Relaxed structures: Pm-3m SrTiO3(100) on P4/nmm LaCuOS(102)

3 cells of SrTiO3(100) on 1 of LaCuOS(102), with [010] along [010]; the film is strained by +1.6% and −0.9% in the plane and +0.0% along its normal. The learned potential PET-MAD placed the film on the substrate, for up to three pairs of terminations. DFT then relaxed up to 6 Å on each side of the interface, with the rest of the substrate held and the rest of the film rigid, and the same atoms of each slab alone.

The interface (14 Cu, 14 La, 59 O, 14 S, 15 Sr and 15 Ti atoms), relaxed in r2SCAN+rVV10:
131
Lattice="3.9645 0 0 0 11.5979 0 0 0 51.84" pbc="T T F"
O 0 1.165 6.751
Cu 0.004 7.125 7.331
La 3.963 3.402 7.434
S 0.002 9.42 7.35
La 1.979 0.236 7.536
S 1.986 5.981 7.609
O 1.982 2.492 8.217
Cu 1.983 8.502 8.334
O 0 3.828 9.679
Cu 0.002 9.699 9.697
S 0.006 0.429 10.198
La 3.962 6.136 10.275
La 1.981 2.91 10.576
S 1.986 8.666 10.671
O 1.982 5.188 11.124
Cu 1.984 11.006 11.1
Cu 0 0.756 12.567
O 0 6.555 12.567
S 0 3.095 13.093
La 0 8.835 13.149
La 1.982 5.631 13.433
S 1.982 11.371 13.489
Cu 1.982 2.112 14.014
O 1.982 7.911 14.014
Cu 0 3.467 15.461
O 0 9.266 15.461
S 0 5.806 15.986
La 0 11.545 16.042
La 1.982 8.342 16.326
S 1.982 2.483 16.382
Cu 1.982 4.822 16.907
O 1.982 10.621 16.907
O 0 0.378 18.354
Cu 0 6.177 18.354
La 0 2.657 18.935
S 0 8.516 18.879
La 1.982 11.052 19.22
S 1.982 5.194 19.275
O 1.982 1.733 19.801
Cu 1.982 7.532 19.801
O 3.962 3.112 21.226
Cu 0.002 8.855 21.278
La 3.961 5.402 21.791
S 0.012 11.209 21.758
La 1.98 2.162 22.103
S 1.982 7.877 22.222
O 1.979 4.476 22.633
Cu 1.999 10.202 22.608
Cu 3.962 11.558 24.143
O 0.001 5.874 24.182
S 3.936 2.279 24.632
La 1.967 4.851 24.915
La 0.032 8.105 24.95
S 1.988 10.528 25.002
Cu 1.942 1.339 25.456
O 2.01 7.144 25.677
O 2.028 4.905 27.402
O 2.018 1.123 27.501
Ti 2.158 6.948 27.606
O 0.036 6.962 27.58
Ti 2.207 10.744 27.613
O 0.032 10.74 27.655
O 0.044 3.04 27.818
Ti 2.208 3.002 27.787
O 2.045 8.842 27.79
Sr 0.168 1.057 29.516
Sr 0.158 4.993 29.509
O 2.041 6.765 29.542
Sr 0.146 8.842 29.507
O 2.05 10.871 29.544
O 2.036 3.028 29.595
O 2.038 8.823 31.442
O 2.033 1.099 31.536
O 0.058 3.027 31.523
O 2.032 4.95 31.537
O 0.056 6.894 31.501
Ti 2.145 6.887 31.492
O 0.06 10.754 31.504
Ti 2.146 10.767 31.494
Ti 2.156 3.029 31.555
Sr 0.099 1.092 33.451
O 2.081 3.025 33.451
Sr 0.099 4.958 33.451
O 2.081 6.891 33.451
Sr 0.099 8.824 33.451
O 2.081 10.757 33.451
O 2.081 1.092 35.402
O 0.099 3.025 35.402
Ti 2.081 3.025 35.402
O 2.081 4.958 35.402
O 0.099 6.891 35.402
Ti 2.081 6.891 35.402
O 2.081 8.824 35.402
O 0.099 10.757 35.402
Ti 2.081 10.757 35.402
Sr 0.099 1.092 37.353
O 2.081 3.025 37.353
Sr 0.099 4.958 37.353
O 2.081 6.891 37.353
Sr 0.099 8.824 37.353
O 2.081 10.757 37.353
O 2.081 1.092 39.305
O 0.099 3.025 39.305
Ti 2.081 3.025 39.305
O 2.081 4.958 39.305
O 0.099 6.891 39.305
Ti 2.081 6.891 39.305
O 2.081 8.824 39.305
O 0.099 10.757 39.305
Ti 2.081 10.757 39.305
Sr 0.104 1.092 41.194
O 2.078 3.024 41.236
Sr 0.104 4.958 41.194
O 2.078 6.89 41.236
Sr 0.104 8.824 41.194
O 2.078 10.756 41.236
O 2.079 1.091 43.195
O 0.095 3.025 43.202
Ti 2.095 3.029 43.244
O 2.079 4.957 43.195
O 0.095 6.891 43.202
Ti 2.095 6.894 43.244
O 2.079 8.823 43.195
O 0.095 10.757 43.202
Ti 2.095 10.76 43.244
Sr 0.112 1.096 44.926
Sr 0.112 4.962 44.926
Sr 0.112 8.828 44.926
O 2.074 3.022 45.141
O 2.074 6.888 45.141
O 2.074 10.754 45.141

The strained slab of Pm-3m SrTiO3(100) alone (45 O, 15 Sr and 15 Ti atoms), relaxed in r2SCAN+rVV10:
75
Lattice="3.9645 0 0 0 11.5979 0 0 0 30.72" pbc="T T F"
O 2.15 1.094 6.59
O 2.15 4.96 6.59
O 2.15 8.825 6.59
O 0.181 3.028 6.676
Ti 1.992 3.036 6.713
O 0.18 6.894 6.676
Ti 1.992 6.901 6.713
O 0.181 10.76 6.676
Ti 1.992 10.767 6.713
Sr 0.047 1.099 8.444
Sr 0.047 4.965 8.445
Sr 0.047 8.831 8.444
O 2.12 3.029 8.552
O 2.12 6.895 8.552
O 2.121 10.761 8.552
O 2.137 1.097 10.505
O 0.146 3.03 10.508
Ti 2.01 3.032 10.518
O 2.137 4.963 10.505
O 0.146 6.896 10.508
Ti 2.01 6.898 10.518
O 2.137 8.829 10.505
O 0.146 10.762 10.508
Ti 2.01 10.764 10.518
Sr 0.1 1.097 12.445
O 2.083 3.03 12.445
Sr 0.1 4.963 12.445
O 2.083 6.896 12.445
Sr 0.1 8.829 12.445
O 2.083 10.762 12.445
O 2.083 1.097 14.396
O 0.1 3.03 14.396
Ti 2.083 3.03 14.396
O 2.083 4.963 14.396
O 0.1 6.896 14.396
Ti 2.083 6.896 14.396
O 2.083 8.829 14.396
O 0.1 10.762 14.396
Ti 2.083 10.762 14.396
Sr 0.1 1.097 16.347
O 2.083 3.03 16.347
Sr 0.1 4.963 16.347
O 2.083 6.896 16.347
Sr 0.1 8.829 16.347
O 2.083 10.762 16.347
O 2.083 1.097 18.299
O 0.1 3.03 18.299
Ti 2.083 3.03 18.299
O 2.083 4.963 18.299
O 0.1 6.896 18.299
Ti 2.083 6.896 18.299
O 2.083 8.829 18.299
O 0.1 10.762 18.299
Ti 2.083 10.762 18.299
Sr 0.106 1.098 20.188
O 2.08 3.03 20.23
Sr 0.106 4.964 20.188
O 2.08 6.896 20.23
Sr 0.106 8.83 20.188
O 2.08 10.762 20.23
O 2.08 1.097 22.189
O 0.096 3.03 22.195
Ti 2.097 3.034 22.238
O 2.08 4.963 22.189
O 0.096 6.896 22.195
Ti 2.097 6.9 22.238
O 2.08 8.829 22.189
O 0.096 10.762 22.195
Ti 2.097 10.766 22.238
Sr 0.114 1.102 23.92
Sr 0.114 4.968 23.92
Sr 0.114 8.834 23.92
O 2.076 3.028 24.134
O 2.076 6.894 24.134
O 2.076 10.76 24.134

The interface (14 Cu, 14 La, 59 O, 14 S, 15 Sr and 15 Ti atoms), relaxed in r2SCAN+rVV10:
131
Lattice="3.9645 0 0 0 11.5979 0 0 0 51.84" pbc="T T F"
O 0 1.165 6.758
Cu 0.004 7.125 7.338
La 3.963 3.402 7.442
S 0.002 9.42 7.358
La 1.979 0.236 7.543
S 1.986 5.981 7.617
O 1.982 2.492 8.224
Cu 1.983 8.502 8.341
O 0 3.828 9.686
Cu 0.002 9.699 9.704
S 0.006 0.429 10.205
La 3.962 6.136 10.283
La 1.981 2.91 10.583
S 1.986 8.666 10.679
O 1.982 5.188 11.131
Cu 1.984 11.006 11.107
Cu 0 0.756 12.575
O 0 6.555 12.575
S 0 3.095 13.1
La 0 8.835 13.156
La 1.982 5.631 13.44
S 1.982 11.371 13.496
Cu 1.982 2.112 14.021
O 1.982 7.911 14.021
Cu 0 3.467 15.468
O 0 9.266 15.468
S 0 5.806 15.993
La 0 11.545 16.049
La 1.982 8.342 16.334
S 1.982 2.483 16.39
Cu 1.982 4.822 16.915
O 1.982 10.621 16.915
O 0 0.378 18.361
Cu 0 6.177 18.361
La 0 2.657 18.942
S 0 8.516 18.887
La 1.982 11.052 19.227
S 1.982 5.194 19.283
O 1.982 1.733 19.808
Cu 1.982 7.532 19.808
O 0.009 3.086 21.271
Cu 3.927 8.874 21.265
S 3.928 11.228 21.715
La 3.961 5.373 21.833
La 1.993 2.153 22.129
S 1.95 7.864 22.177
Cu 1.925 10.181 22.597
O 1.987 4.449 22.702
Cu 0.018 11.527 24.055
O 3.9 5.835 24.185
S 0.368 2.277 24.808
La 3.713 8.136 24.804
S 1.956 10.558 24.917
La 2.003 4.908 24.998
Cu 2.424 1.232 25.55
O 1.762 7.199 25.595
O 2.844 4.758 27.49
O 2.828 0.999 27.591
O 3.215 8.705 27.589
Sr 0.915 10.678 27.706
Sr 0.815 2.835 27.792
Sr 1.014 6.809 27.872
O 0.917 0.963 29.545
Ti 2.853 0.96 29.511
O 0.927 4.811 29.503
Ti 2.903 4.818 29.485
O 2.952 6.749 29.517
Ti 2.965 8.726 29.468
O 2.949 10.64 29.522
O 2.914 2.898 29.559
O 1.045 8.718 29.555
O 2.908 0.961 31.479
Sr 0.931 2.898 31.513
O 2.915 4.832 31.461
Sr 0.955 6.778 31.512
O 3.004 8.692 31.476
Sr 0.947 10.617 31.51
O 0.954 0.964 33.41
Ti 2.936 0.964 33.41
O 2.936 2.897 33.41
O 0.954 4.83 33.41
Ti 2.936 4.83 33.41
O 2.936 6.763 33.41
O 0.954 8.696 33.41
Ti 2.936 8.696 33.41
O 2.936 10.629 33.41
O 2.936 0.964 35.362
Sr 0.954 2.897 35.362
O 2.936 4.83 35.362
Sr 0.954 6.763 35.362
O 2.936 8.696 35.362
Sr 0.954 10.629 35.362
O 0.954 0.964 37.313
Ti 2.936 0.964 37.313
O 2.936 2.897 37.313
O 0.954 4.83 37.313
Ti 2.936 4.83 37.313
O 2.936 6.763 37.313
O 0.954 8.696 37.313
Ti 2.936 8.696 37.313
O 2.936 10.629 37.313
O 2.936 0.964 39.265
Sr 0.954 2.897 39.265
O 2.936 4.83 39.265
Sr 0.954 6.763 39.265
O 2.936 8.696 39.265
Sr 0.954 10.629 39.265
O 1.004 0.962 41.202
Ti 2.858 0.967 41.186
O 2.994 2.895 41.204
O 1.004 4.828 41.202
Ti 2.858 4.833 41.186
O 2.994 6.761 41.204
O 1.004 8.694 41.202
Ti 2.858 8.699 41.186
O 2.994 10.627 41.204
O 2.974 0.963 43.151
O 2.974 4.829 43.151
O 2.974 8.695 43.151
Sr 0.901 2.895 43.253
Sr 0.901 6.761 43.253
Sr 0.901 10.627 43.253
O 1.034 0.967 45.035
Ti 2.846 0.958 44.99
O 1.034 4.833 45.035
Ti 2.846 4.824 44.99
O 1.034 8.699 45.035
Ti 2.846 8.69 44.99
O 3.003 2.899 45.124
O 3.003 6.765 45.124
O 3.003 10.631 45.124

The strained slab of Pm-3m SrTiO3(100) alone (45 O, 15 Sr and 15 Ti atoms), relaxed in r2SCAN+rVV10:
75
Lattice="3.9645 0 0 0 11.5979 0 0 0 30.72" pbc="T T F"
O 2.945 0.963 6.58
O 2.945 4.829 6.581
O 2.943 8.694 6.58
Sr 0.93 2.892 6.797
Sr 0.932 6.76 6.798
Sr 0.933 10.625 6.797
O 0.958 0.962 8.523
Ti 2.913 0.96 8.482
O 2.94 2.895 8.531
O 0.958 4.828 8.524
Ti 2.91 4.825 8.482
O 2.939 6.761 8.532
O 0.956 8.694 8.524
Ti 2.917 8.691 8.482
O 2.939 10.627 8.529
O 2.938 0.962 10.482
Sr 0.942 2.894 10.53
O 2.939 4.828 10.483
Sr 0.944 6.76 10.529
O 2.937 8.695 10.482
Sr 0.944 10.625 10.529
O 0.951 0.962 12.42
Ti 2.933 0.962 12.42
O 2.933 2.895 12.42
O 0.951 4.828 12.42
Ti 2.933 4.828 12.42
O 2.933 6.761 12.42
O 0.951 8.694 12.42
Ti 2.933 8.694 12.42
O 2.933 10.627 12.42
O 2.933 0.962 14.372
Sr 0.951 2.895 14.372
O 2.933 4.828 14.372
Sr 0.951 6.761 14.372
O 2.933 8.694 14.372
Sr 0.951 10.627 14.372
O 0.951 0.962 16.323
Ti 2.933 0.962 16.323
O 2.933 2.895 16.323
O 0.951 4.828 16.323
Ti 2.933 4.828 16.323
O 2.933 6.761 16.323
O 0.951 8.694 16.323
Ti 2.933 8.694 16.323
O 2.933 10.627 16.323
O 2.933 0.962 18.274
Sr 0.951 2.895 18.274
O 2.933 4.828 18.274
Sr 0.951 6.761 18.274
O 2.933 8.694 18.274
Sr 0.951 10.627 18.274
O 1.001 0.96 20.211
Ti 2.855 0.965 20.196
O 2.991 2.893 20.214
O 1.001 4.826 20.211
Ti 2.855 4.831 20.196
O 2.991 6.759 20.214
O 1.001 8.692 20.211
Ti 2.855 8.697 20.196
O 2.991 10.625 20.214
O 2.971 0.961 22.161
O 2.971 4.827 22.161
O 2.971 8.693 22.161
Sr 0.898 2.893 22.262
Sr 0.898 6.759 22.262
Sr 0.898 10.625 22.262
O 1.031 0.965 24.045
Ti 2.843 0.956 23.999
O 1.031 4.831 24.045
Ti 2.843 4.822 23.999
O 1.031 8.697 24.045
Ti 2.843 8.688 23.999
O 3 2.897 24.134
O 3 6.763 24.134
O 3 10.629 24.134
